Relaxed structures: Cmc21 K2S3(100) on I-43m Li3NbO4(110)

2 cells of K2S3(100) on 3 of Li3NbO4(110), with [001] along [1-1-1]; the film is strained by +3.7% and −1.5% in the plane and −0.9% along its normal. The learned potential PET-MAD placed the film on the substrate, for up to three pairs of terminations. DFT then relaxed up to 6 Å on each side of the interface, with the rest of the substrate held and the rest of the film rigid, and the same atoms of each slab alone.

The interface (40 K, 108 Li, 36 Nb, 144 O and 60 S atoms), relaxed in r2SCAN+rVV10:
388
Lattice="7.2394 0 0 0 20.4762 0 0 0 50.4" pbc="T T F"
O 5.405 5.027 7.175
O 2.942 6.767 7.178
O 2.992 11.852 7.175
O 0.528 13.593 7.178
O 0.579 18.677 7.175
O 5.355 20.418 7.178
Li 4.503 3.428 7.387
Li 1.738 5.383 7.393
Li 2.09 10.254 7.387
Li 6.565 12.208 7.393
Li 6.916 17.079 7.387
Li 4.152 19.034 7.393
Nb 4.22 5.96 8.193
Nb 1.807 12.786 8.193
Nb 6.633 19.611 8.193
O 3.055 4.314 8.412
O 0.642 11.14 8.412
O 5.468 17.965 8.412
O 0.556 0.782 8.706
Li 4.36 0.784 8.654
O 5.417 2.509 8.683
Li 6.528 4.368 8.652
O 0.564 5.939 8.685
Li 1.947 7.61 8.654
O 5.383 7.607 8.706
O 3.004 9.335 8.683
Li 4.115 11.193 8.652
O 5.39 12.765 8.685
O 2.969 14.433 8.706
Li 6.773 14.435 8.654
O 0.591 16.16 8.683
Li 1.702 18.018 8.652
O 2.977 19.59 8.685
Li 1.964 2.77 8.846
Li 6.79 9.596 8.846
Li 4.377 16.421 8.846
O 5.59 0.005 10.019
O 2.963 1.64 9.989
Nb 6.552 1.913 10.03
O 0.563 3.337 9.987
Li 4.121 3.368 10.034
Li 1.801 5.006 10.036
O 5.382 5.27 10.019
O 3.177 6.83 10.019
Nb 6.862 6.813 10.029
O 0.55 8.466 9.989
Nb 4.139 8.739 10.03
Li 1.708 10.193 10.034
O 5.389 10.163 9.987
Li 6.628 11.832 10.036
O 2.969 12.095 10.019
Nb 4.449 13.638 10.029
O 0.764 13.655 10.019
O 5.376 15.291 9.989
Nb 1.726 15.564 10.03
O 2.976 16.988 9.987
Li 6.535 17.019 10.034
Li 4.214 18.657 10.036
O 0.556 18.921 10.019
Nb 2.036 20.464 10.029
O 0.553 0.779 11.386
O 5.379 7.604 11.386
O 2.966 14.43 11.386
O 5.502 2.503 11.472
Li 1.899 2.685 11.478
O 3.07 4.341 11.459
O 0.528 6.02 11.473
O 3.089 9.328 11.472
Li 6.725 9.51 11.478
O 0.657 11.166 11.459
O 5.354 12.845 11.473
O 0.675 16.154 11.472
Li 4.312 16.336 11.478
O 5.483 17.992 11.459
O 2.941 19.671 11.473
Li 4.177 0.93 11.66
Li 6.723 4.251 11.661
Nb 4.149 5.869 11.678
Li 1.764 7.756 11.66
Li 4.309 11.076 11.661
Nb 1.736 12.694 11.678
Li 6.591 14.581 11.66
Li 1.896 17.901 11.661
Nb 6.562 19.519 11.678
Li 4.315 3.306 12.886
Li 1.679 5.17 12.886
O 5.393 5.163 12.899
O 3.07 6.805 12.899
Li 1.901 10.132 12.886
O 2.979 11.988 12.899
Li 6.505 11.995 12.886
O 0.657 13.63 12.899
Li 6.728 16.957 12.886
O 0.566 18.813 12.899
Li 4.092 18.821 12.886
O 5.483 20.456 12.899
O 2.979 1.75 13.05
O 0.657 3.392 13.05
O 0.566 8.575 13.05
O 5.483 10.218 13.05
O 5.393 15.401 13.05
O 3.07 17.043 13.05
Li 6.505 1.757 13.062
Li 6.728 6.719 13.062
Li 4.092 8.583 13.062
Li 4.315 13.544 13.062
Li 1.679 15.408 13.062
Li 1.901 20.37 13.062
Li 4.315 0.83 14.316
Nb 1.733 2.45 14.263
Li 6.584 4.345 14.316
Li 1.901 7.656 14.316
Nb 6.559 9.276 14.263
Li 4.171 11.17 14.316
Li 6.728 14.481 14.316
Nb 4.146 16.101 14.263
Li 1.758 17.995 14.316
O 0.657 0.929 14.472
O 5.36 2.591 14.507
O 0.657 5.917 14.507
Li 4.315 6.102 14.5
O 5.483 7.754 14.472
O 2.947 9.417 14.507
O 5.483 12.742 14.507
Li 1.901 12.927 14.5
O 3.07 14.579 14.472
O 0.533 16.242 14.507
O 3.07 19.568 14.507
Li 6.728 19.753 14.5
O 2.963 4.191 14.582
O 0.55 11.016 14.582
O 5.376 17.842 14.582
Li 6.584 1.549 15.93
O 2.963 1.856 15.93
O 0.762 3.413 15.93
Nb 4.455 3.413 15.93
O 5.36 5.055 15.93
Nb 1.733 5.337 15.93
O 2.979 6.738 15.93
Li 6.505 6.724 15.93
Li 4.171 8.374 15.93
O 0.55 8.682 15.93
Nb 2.042 10.238 15.93
O 5.589 10.238 15.93
O 2.947 11.881 15.93
Nb 6.559 12.163 15.93
Li 4.092 13.549 15.93
O 0.566 13.564 15.93
Li 1.758 15.2 15.93
O 5.376 15.507 15.93
O 3.176 17.064 15.93
Nb 6.868 17.064 15.93
O 0.533 18.706 15.93
Nb 4.146 18.988 15.93
Li 1.679 20.375 15.93
O 5.393 20.389 15.93
O 2.963 4.191 17.278
O 0.55 11.016 17.278
O 5.376 17.842 17.278
O 0.657 0.929 17.387
O 5.36 2.591 17.352
O 0.657 5.917 17.352
Li 4.315 6.102 17.359
O 5.483 7.754 17.387
O 2.947 9.417 17.352
O 5.483 12.742 17.352
Li 1.901 12.927 17.359
O 3.07 14.579 17.387
O 0.533 16.242 17.352
O 3.07 19.568 17.352
Li 6.728 19.753 17.359
Li 4.315 0.83 17.544
Li 6.584 4.345 17.544
Li 1.901 7.656 17.544
Li 4.171 11.17 17.544
Li 6.728 14.481 17.544
Li 1.758 17.995 17.544
Nb 1.733 2.45 17.597
Nb 6.559 9.276 17.597
Nb 4.146 16.101 17.597
O 2.979 1.75 18.81
Li 6.505 1.757 18.797
O 0.657 3.392 18.81
Li 6.728 6.719 18.797
O 0.566 8.575 18.81
Li 4.092 8.583 18.797
O 5.483 10.218 18.81
Li 4.315 13.544 18.797
Li 1.679 15.408 18.797
O 5.393 15.401 18.81
O 3.07 17.043 18.81
Li 1.901 20.37 18.797
Li 4.315 3.306 18.973
Li 1.679 5.17 18.973
O 5.393 5.163 18.961
O 3.07 6.805 18.961
Li 1.901 10.132 18.973
O 2.979 11.988 18.961
Li 6.505 11.995 18.973
O 0.657 13.63 18.961
Li 6.728 16.957 18.973
O 0.566 18.813 18.961
Li 4.092 18.821 18.973
O 5.483 20.456 18.961
Li 4.182 0.93 20.225
Li 6.721 4.255 20.215
Nb 4.155 5.876 20.176
Li 1.765 7.755 20.215
Li 4.308 11.056 20.199
Nb 1.733 12.691 20.183
Li 6.569 14.554 20.217
Li 1.881 17.89 20.236
Nb 6.566 19.52 20.174
O 5.514 2.509 20.409
Li 1.904 2.685 20.398
O 3.08 4.344 20.367
O 0.539 6.023 20.391
O 3.095 9.334 20.394
Li 6.726 9.496 20.408
O 0.651 11.164 20.369
O 5.335 12.838 20.394
O 0.648 16.146 20.405
Li 4.271 16.297 20.412
O 5.481 17.998 20.375
O 2.942 19.671 20.422
O 0.558 0.785 20.499
O 5.387 7.608 20.475
O 2.942 14.423 20.475
O 5.584 0.024 21.835
Li 4.141 3.378 21.801
Li 1.817 5.016 21.798
O 5.409 5.267 21.83
O 3.179 6.842 21.831
Nb 6.874 6.802 21.845
Nb 4.139 8.733 21.838
Li 1.694 10.196 21.816
Li 6.623 11.802 21.805
Nb 4.407 13.594 21.845
Li 6.47 16.952 21.807
Li 4.171 18.608 21.805
O 0.573 18.923 21.826
O 2.962 1.646 21.901
Nb 6.563 1.927 21.858
O 0.577 3.338 21.899
O 0.548 8.459 21.894
O 5.396 10.142 21.897
O 2.943 12.072 21.864
O 0.716 13.646 21.859
O 5.319 15.259 21.922
Nb 1.669 15.536 21.863
O 2.938 16.955 21.923
Nb 2.043 20.47 21.87
Li 1.977 2.792 23.103
O 2.901 14.375 23.118
O 0.552 0.778 23.185
Li 4.342 0.801 23.248
O 5.417 2.504 23.21
O 3.131 4.391 23.229
O 0.571 5.927 23.191
Li 1.913 7.601 23.248
O 5.385 7.592 23.153
O 3.011 9.322 23.2
Li 6.74 9.491 23.169
Li 4.064 11.133 23.24
O 5.32 12.703 23.198
O 0.532 16.116 23.217
Li 4.29 16.325 23.166
O 5.477 18.015 23.235
O 2.984 19.606 23.233
Li 6.556 4.343 23.259
O 0.693 11.193 23.273
Li 6.677 14.385 23.254
Li 1.73 17.99 23.254
Nb 6.575 19.564 23.542
Nb 4.227 5.95 23.619
Nb 1.755 12.775 23.717
Li 1.789 5.21 24.432
Li 1.907 10.161 24.42
Li 6.518 11.938 24.374
Li 4.317 3.422 24.457
Li 6.804 17.101 24.48
Li 4.215 18.89 24.509
O 0.56 18.723 24.631
O 5.369 4.991 24.695
O 2.933 6.711 24.683
O 5.408 20.408 24.719
O 2.851 11.77 24.827
O 0.364 13.406 24.762
S 1.837 3.184 25.842
S 7.072 9.759 25.769
S 2.715 15.183 25.824
K 0.74 0.386 26.192
S 5.092 17.309 26.199
S 5.985 8.098 26.459
K 6.558 5 27.036
K 6.807 15.018 27.018
K 2.836 7.409 27.141
K 4.463 10.906 27.119
K 1.303 12.326 27.22
S 3.173 3.885 27.314
K 4.639 0.36 27.413
S 6.531 18.26 27.404
S 3.471 14.554 27.617
K 2.557 17.54 27.789
S 5.794 7.982 28.531
S 2.085 4.85 28.79
S 2.105 9.833 29.119
S 2.008 14.822 29.123
S 1.981 20.269 29.12
S 5.635 2.888 29.165
S 5.82 12.9 29.164
S 5.619 18.254 29.259
K 2.826 2.373 30.685
K 6.54 10.312 30.75
S 6.865 3.314 30.804
K 4.604 5.525 30.786
K 0.988 7.156 30.767
S 3.267 9.361 30.805
S 6.97 13.393 30.85
K 4.651 15.608 30.772
S 3.192 19.689 30.752
K 6.54 0.238 30.905
K 2.958 12.452 30.901
K 0.954 17.418 30.979
S 5.696 2.847 32.478
S 2.081 9.81 32.483
S 5.696 13.085 32.478
S 2.081 20.048 32.483
S 2.073 4.69 32.749
S 5.703 7.964 32.746
S 2.073 14.928 32.749
S 5.703 18.202 32.746
K 4.575 0.392 34.416
K 0.948 2.024 34.415
S 3.245 4.236 34.416
K 6.534 5.283 34.417
K 2.91 7.372 34.415
S 6.872 8.42 34.417
K 4.575 10.63 34.416
K 0.948 12.262 34.415
S 3.245 14.474 34.416
K 6.534 15.521 34.417
K 2.91 17.61 34.415
S 6.872 18.658 34.417
S 2.081 4.691 36.088
S 5.696 7.966 36.083
S 2.081 14.929 36.088
S 5.696 18.204 36.083
S 5.703 2.845 36.351
S 2.073 9.809 36.353
S 5.703 13.083 36.351
S 2.073 20.048 36.353
K 6.509 0.144 37.982
K 2.888 2.272 37.981
S 6.862 3.273 38.042
K 4.591 5.514 38.029
K 0.964 7.142 38.026
S 3.233 9.381 38.044
K 6.509 10.383 37.982
K 2.888 12.51 37.981
S 6.862 13.512 38.042
K 4.591 15.752 38.029
K 0.964 17.38 38.026
S 3.233 19.619 38.044
S 5.652 2.892 39.715
S 2.031 9.771 39.721
S 5.652 13.13 39.715
S 2.031 20.009 39.721
S 2.072 4.692 39.902
S 5.698 7.962 39.904
S 2.072 14.93 39.902
S 5.698 18.201 39.904
K 4.548 0.405 41.398
K 0.926 2.019 41.404
K 4.548 10.643 41.398
K 0.926 12.258 41.404
S 3.106 4.139 41.64
S 6.723 8.515 41.648
S 3.106 14.377 41.64
S 6.723 18.753 41.648
K 6.288 5.43 41.855
K 2.662 7.225 41.854
K 6.288 15.668 41.855
K 2.662 17.463 41.854
S 1.807 4.381 43.223
S 5.414 8.282 43.222
S 1.807 14.619 43.223
S 5.414 18.52 43.222

The strained slab of Cmc21 K2S3(100) alone (40 K and 60 S atoms), relaxed in r2SCAN+rVV10:
100
Lattice="7.2394 0 0 0 20.4762 0 0 0 30.72" pbc="T T F"
S 1.841 4.404 6.57
S 5.461 8.289 6.571
S 1.845 14.644 6.57
S 5.464 18.529 6.57
K 6.322 5.443 7.91
K 2.705 7.245 7.911
K 6.326 15.683 7.91
K 2.709 17.485 7.914
S 3.131 4.161 8.162
S 6.751 8.528 8.162
S 3.134 14.4 8.163
S 6.753 18.767 8.164
K 4.556 0.411 8.384
K 0.936 2.039 8.375
K 4.557 10.648 8.385
K 0.937 12.28 8.375
S 2.073 4.729 9.891
S 5.692 7.958 9.891
S 2.073 14.968 9.891
S 5.692 18.197 9.891
S 5.657 2.897 10.074
S 2.035 9.793 10.078
S 5.657 13.136 10.074
S 2.036 20.031 10.078
S 6.888 3.281 11.738
K 4.609 5.522 11.742
K 0.991 7.166 11.739
S 3.269 9.408 11.74
S 6.888 13.519 11.738
K 4.609 15.76 11.743
K 0.991 17.404 11.739
S 3.269 19.646 11.741
K 6.529 0.156 11.791
K 2.908 2.295 11.791
K 6.529 10.394 11.791
K 2.908 12.533 11.792
S 5.71 2.863 13.421
S 2.095 9.826 13.426
S 5.71 13.101 13.421
S 2.095 20.064 13.426
S 2.088 4.707 13.691
S 5.718 7.98 13.689
S 2.088 14.945 13.691
S 5.718 18.218 13.689
K 4.59 0.408 15.359
K 0.962 2.04 15.358
S 3.26 4.252 15.359
K 6.549 5.299 15.36
K 2.925 7.388 15.358
S 6.887 8.436 15.359
K 4.59 10.646 15.359
K 0.962 12.278 15.358
S 3.26 14.49 15.359
K 6.549 15.537 15.36
K 2.925 17.626 15.358
S 6.887 18.674 15.359
S 2.095 4.707 17.031
S 5.71 7.982 17.025
S 2.095 14.945 17.031
S 5.71 18.22 17.025
S 5.718 2.861 17.294
S 2.088 9.826 17.296
S 5.718 13.099 17.294
S 2.088 20.064 17.296
K 6.524 0.16 18.925
K 2.903 2.288 18.924
K 6.524 10.399 18.925
K 2.903 12.526 18.924
S 6.876 3.29 18.985
K 4.606 5.53 18.972
K 0.979 7.158 18.969
S 3.248 9.397 18.986
S 6.876 13.528 18.985
K 4.606 15.768 18.972
K 0.979 17.396 18.969
S 3.248 19.636 18.986
S 5.667 2.908 20.657
S 2.046 9.787 20.664
S 5.667 13.146 20.657
S 2.046 20.025 20.664
S 2.087 4.708 20.845
S 5.713 7.979 20.847
S 2.087 14.946 20.845
S 5.713 18.217 20.847
K 4.563 0.421 22.341
K 0.941 2.036 22.347
K 4.563 10.659 22.341
K 0.941 12.274 22.347
S 3.121 4.155 22.583
S 6.737 8.531 22.59
S 3.121 14.393 22.583
S 6.737 18.769 22.59
K 6.303 5.446 22.797
K 2.676 7.242 22.797
K 6.303 15.684 22.797
K 2.676 17.48 22.797
S 1.822 4.397 24.166
S 5.429 8.298 24.165
S 1.822 14.636 24.166
S 5.429 18.536 24.165

The interface (40 K, 108 Li, 36 Nb, 144 O and 60 S atoms), relaxed in r2SCAN+rVV10:
388
Lattice="7.2394 0 0 0 20.4762 0 0 0 50.4" pbc="T T F"
O 5.431 4.888 7.213
O 3.216 6.815 7.166
O 3.018 11.713 7.213
O 0.803 13.641 7.166
O 0.605 18.538 7.213
O 5.629 20.466 7.166
Li 6.671 1.458 7.313
Li 4.258 8.284 7.313
Li 1.844 15.109 7.313
Li 4.472 3.32 7.427
Li 2.059 10.146 7.427
Li 6.885 16.971 7.427
Nb 4.211 5.742 8.26
Nb 1.798 12.568 8.26
Nb 6.624 19.393 8.26
Li 4.392 0.556 8.561
O 5.565 2.392 8.563
O 3.159 4.171 8.55
Li 6.696 4.406 8.586
Li 1.978 7.381 8.561
O 3.152 9.217 8.563
O 0.746 10.997 8.55
Li 4.283 11.232 8.586
Li 6.805 14.207 8.561
O 0.739 16.043 8.563
O 5.572 17.822 8.55
Li 1.869 18.057 8.586
O 0.609 0.812 8.666
O 0.627 5.96 8.72
O 5.435 7.637 8.666
O 5.453 12.785 8.72
O 3.022 14.462 8.666
O 3.04 19.61 8.72
Li 1.978 2.725 8.888
Li 6.804 9.55 8.888
Li 4.391 16.376 8.888
O 2.998 1.633 10.035
O 0.575 3.329 10.011
Li 1.823 4.974 9.99
O 5.427 5.27 10.032
O 3.213 6.784 10.017
Nb 6.899 6.806 10.01
O 0.585 8.459 10.035
O 5.401 10.154 10.011
Li 6.649 11.799 9.99
O 3.014 12.095 10.032
O 0.8 13.609 10.017
Nb 4.486 13.632 10.01
O 5.411 15.284 10.035
O 2.988 16.979 10.011
Li 4.236 18.625 9.99
O 0.601 18.921 10.032
O 5.626 20.435 10.017
Nb 2.073 20.457 10.01
Nb 6.59 1.885 10.074
Li 4.117 3.282 10.096
Nb 4.177 8.711 10.074
Li 1.704 10.108 10.096
Nb 1.764 15.536 10.074
Li 6.53 16.933 10.096
O 0.531 0.796 11.392
O 5.476 2.506 11.442
O 5.357 7.622 11.392
O 3.063 9.332 11.442
O 2.944 14.447 11.392
O 0.649 16.157 11.442
Li 1.913 2.681 11.498
O 3.077 4.331 11.49
O 0.527 6.028 11.496
Li 6.739 9.507 11.498
O 0.664 11.157 11.49
O 5.353 12.853 11.496
Li 4.326 16.332 11.498
O 5.49 17.982 11.49
O 2.94 19.679 11.496
Li 4.148 0.908 11.666
Li 6.739 4.287 11.651
Nb 4.143 5.862 11.69
Li 1.735 7.734 11.666
Li 4.326 11.112 11.651
Nb 1.73 12.687 11.69
Li 6.561 14.559 11.666
Li 1.913 17.937 11.651
Nb 6.557 19.513 11.69
Li 4.315 3.306 12.896
Li 1.679 5.17 12.896
O 5.393 5.163 12.909
O 3.07 6.805 12.909
Li 1.901 10.132 12.896
O 2.979 11.988 12.909
Li 6.505 11.995 12.896
O 0.657 13.63 12.909
Li 6.728 16.957 12.896
O 0.566 18.813 12.909
Li 4.092 18.821 12.896
O 5.483 20.456 12.909
O 2.979 1.75 13.06
Li 6.505 1.757 13.072
O 0.657 3.392 13.06
Li 6.728 6.719 13.072
O 0.566 8.575 13.06
Li 4.092 8.583 13.072
O 5.483 10.218 13.06
Li 4.315 13.544 13.072
Li 1.679 15.408 13.072
O 5.393 15.401 13.06
O 3.07 17.043 13.06
Li 1.901 20.37 13.072
Li 4.315 0.83 14.326
Nb 1.733 2.45 14.273
Li 6.584 4.345 14.326
Li 1.901 7.656 14.326
Nb 6.559 9.276 14.273
Li 4.171 11.17 14.326
Li 6.728 14.481 14.326
Nb 4.146 16.101 14.273
Li 1.758 17.995 14.326
O 0.657 0.929 14.482
O 5.36 2.591 14.517
O 0.657 5.917 14.517
Li 4.315 6.102 14.51
O 5.483 7.754 14.482
O 2.947 9.417 14.517
O 5.483 12.742 14.517
Li 1.901 12.927 14.51
O 3.07 14.579 14.482
O 0.533 16.242 14.517
O 3.07 19.568 14.517
Li 6.728 19.753 14.51
O 2.963 4.191 14.592
O 0.55 11.016 14.592
O 5.376 17.842 14.592
Li 6.584 1.549 15.94
O 2.963 1.856 15.94
O 0.762 3.413 15.94
Nb 4.455 3.413 15.94
O 5.36 5.055 15.94
Nb 1.733 5.337 15.94
O 2.979 6.738 15.94
Li 6.505 6.724 15.94
Li 4.171 8.374 15.94
O 0.55 8.682 15.94
Nb 2.042 10.238 15.94
O 5.589 10.238 15.94
O 2.947 11.881 15.94
Nb 6.559 12.163 15.94
Li 4.092 13.549 15.94
O 0.566 13.564 15.94
Li 1.758 15.2 15.94
O 5.376 15.507 15.94
O 3.176 17.064 15.94
Nb 6.868 17.064 15.94
O 0.533 18.706 15.94
Nb 4.146 18.988 15.94
Li 1.679 20.375 15.94
O 5.393 20.389 15.94
O 2.963 4.191 17.288
O 0.55 11.016 17.288
O 5.376 17.842 17.288
O 0.657 0.929 17.397
O 5.36 2.591 17.362
O 0.657 5.917 17.362
Li 4.315 6.102 17.369
O 5.483 7.754 17.397
O 2.947 9.417 17.362
O 5.483 12.742 17.362
Li 1.901 12.927 17.369
O 3.07 14.579 17.397
O 0.533 16.242 17.362
O 3.07 19.568 17.362
Li 6.728 19.753 17.369
Li 4.315 0.83 17.554
Nb 1.733 2.45 17.607
Li 6.584 4.345 17.554
Li 1.901 7.656 17.554
Nb 6.559 9.276 17.607
Li 4.171 11.17 17.554
Li 6.728 14.481 17.554
Nb 4.146 16.101 17.607
Li 1.758 17.995 17.554
O 2.979 1.75 18.82
Li 6.505 1.757 18.807
O 0.657 3.392 18.82
Li 6.728 6.719 18.807
O 0.566 8.575 18.82
Li 4.092 8.583 18.807
O 5.483 10.218 18.82
Li 4.315 13.544 18.807
Li 1.679 15.408 18.807
O 5.393 15.401 18.82
O 3.07 17.043 18.82
Li 1.901 20.37 18.807
Li 4.315 3.306 18.983
Li 1.679 5.17 18.983
O 5.393 5.163 18.971
O 3.07 6.805 18.971
Li 1.901 10.132 18.983
O 2.979 11.988 18.971
Li 6.505 11.995 18.983
O 0.657 13.63 18.971
Li 6.728 16.957 18.983
O 0.566 18.813 18.971
Li 4.092 18.821 18.983
O 5.483 20.456 18.971
Li 4.183 0.898 20.246
Li 6.741 4.281 20.236
Nb 4.155 5.872 20.194
Li 1.735 7.735 20.22
Li 4.315 11.087 20.227
Nb 1.72 12.672 20.182
Li 6.565 14.551 20.219
Li 1.893 17.936 20.235
Nb 6.547 19.508 20.192
O 5.511 2.517 20.437
Li 1.944 2.688 20.43
O 3.093 4.342 20.399
O 0.525 6.041 20.406
O 3.051 9.333 20.43
Li 6.723 9.497 20.413
O 0.648 11.152 20.368
O 5.338 12.845 20.398
O 0.642 16.142 20.428
Li 4.318 16.342 20.405
O 5.484 17.973 20.365
O 2.937 19.676 20.41
O 0.563 0.791 20.481
O 5.35 7.635 20.486
O 2.943 14.434 20.491
Nb 6.634 1.894 21.808
Li 4.164 3.326 21.808
Nb 4.156 8.721 21.811
Li 1.677 10.121 21.791
O 2.973 12.075 21.844
O 0.746 13.617 21.833
Nb 1.751 15.534 21.806
Li 6.508 16.936 21.769
O 0.583 18.885 21.836
O 5.601 20.455 21.809
O 2.995 1.626 21.924
O 0.633 3.315 21.915
Li 1.838 4.99 21.926
O 5.427 5.286 21.864
O 3.186 6.819 21.883
Nb 6.897 6.816 21.892
O 0.553 8.482 21.892
O 5.385 10.151 21.873
Li 6.595 11.782 21.88
Nb 4.444 13.621 21.862
O 5.374 15.267 21.892
O 2.981 16.954 21.876
Li 4.208 18.617 21.895
Nb 2.052 20.454 21.884
O 0.534 0.722 23.173
Li 4.366 0.703 23.211
Li 2.062 2.744 23.237
O 0.619 5.992 23.207
O 5.384 7.618 23.178
Li 6.75 9.571 23.177
O 0.709 11.081 23.242
O 5.38 12.76 23.186
Li 6.761 14.344 23.202
O 2.942 14.391 23.196
Li 4.328 16.358 23.165
O 5.558 17.864 23.221
O 2.973 19.569 23.196
O 5.587 2.452 23.282
O 3.195 4.322 23.285
Li 6.707 4.39 23.326
Li 1.94 7.506 23.339
O 3.127 9.287 23.316
Li 4.172 11.158 23.285
O 0.701 16.042 23.291
Li 1.808 17.957 23.282
Nb 4.21 5.862 23.643
Nb 1.715 12.629 23.575
Nb 6.615 19.384 23.596
Li 4.5 3.414 24.41
Li 6.71 16.89 24.443
Li 1.885 10.154 24.48
Li 6.563 1.425 24.614
Li 4.376 8.474 24.627
O 5.458 20.393 24.586
O 5.438 5.027 24.738
O 2.893 11.804 24.741
O 0.663 13.659 24.695
Li 1.891 15.17 24.673
O 0.522 18.453 24.714
O 3.258 6.931 24.839
S 6.549 9.054 25.687
K 5.123 13.292 25.708
S 4.331 16.478 25.674
K 3.36 19.486 25.804
S 3.369 2.277 25.969
S 0.616 0.815 26.438
S 6.205 10.64 27.026
S 2.959 15.508 26.959
S 2.535 3.812 27.11
K 4.851 6.322 27.118
K 1.522 7.301 27.055
K 1.438 12.67 27.065
K 6.272 3.176 27.447
S 6.202 0.136 27.516
K 0.598 18.032 27.452
S 3.807 14.218 28.332
K 2.634 1.012 28.586
S 0.13 10.408 28.714
S 3.598 3.878 28.913
S 3.66 8.616 29.133
S 3.45 18.664 29.144
S 7.237 5.575 29.19
S 0.146 15.367 29.177
S 6.851 0.453 29.464
K 4.734 11.366 30.448
K 2.82 16.108 30.732
S 6.001 5.095 30.814
K 6.396 8.176 30.812
S 2.463 9.115 30.775
S 6.087 15.101 30.788
K 6.28 18.2 30.843
S 2.353 19.255 30.835
K 0.979 2.935 30.939
K 2.744 6.071 30.92
K 1.055 12.899 30.931
K 4.572 1.067 31.27
S 7.178 5.398 32.516
S 3.563 8.672 32.51
S 7.178 15.636 32.516
S 3.563 18.911 32.51
S 7.185 0.278 32.781
S 3.555 3.552 32.779
S 7.185 10.516 32.781
S 3.555 13.79 32.779
K 2.724 0.871 34.449
K 6.348 2.96 34.448
S 2.386 4.007 34.449
K 4.683 6.218 34.448
K 1.071 7.85 34.448
S 6.013 10.062 34.448
K 2.724 11.109 34.449
K 6.348 13.198 34.448
S 2.386 14.245 34.449
K 4.683 16.456 34.448
K 1.071 18.088 34.448
S 6.013 20.3 34.448
S 7.178 0.279 36.12
S 3.563 3.553 36.115
S 7.178 10.517 36.12
S 3.563 13.792 36.115
S 7.185 5.397 36.385
S 3.555 8.671 36.383
S 7.185 15.635 36.385
S 3.555 18.909 36.383
K 2.749 5.97 38.014
K 6.37 8.098 38.013
K 2.749 16.208 38.014
K 6.37 18.336 38.013
K 4.668 1.102 38.061
K 1.055 2.729 38.059
S 6.025 4.969 38.076
S 2.397 9.099 38.074
K 4.668 11.34 38.061
K 1.055 12.968 38.059
S 6.025 15.207 38.076
S 2.397 19.338 38.074
S 3.606 8.718 39.747
S 3.606 18.956 39.747
S 7.227 5.359 39.753
S 7.227 15.597 39.753
S 7.186 0.28 39.934
S 3.56 3.55 39.936
S 7.186 10.518 39.934
S 3.56 13.788 39.936
K 4.71 6.231 41.43
K 1.093 7.845 41.436
K 4.71 16.469 41.43
K 1.093 18.083 41.436
S 2.535 4.103 41.68
S 6.152 9.965 41.672
S 2.535 14.341 41.68
S 6.152 20.203 41.672
K 2.97 1.018 41.887
K 6.597 2.813 41.886
K 2.97 11.256 41.887
K 6.597 13.051 41.886
S 3.844 3.87 43.255
S 0.211 10.207 43.255
S 3.844 14.108 43.255
S 0.211 20.445 43.255
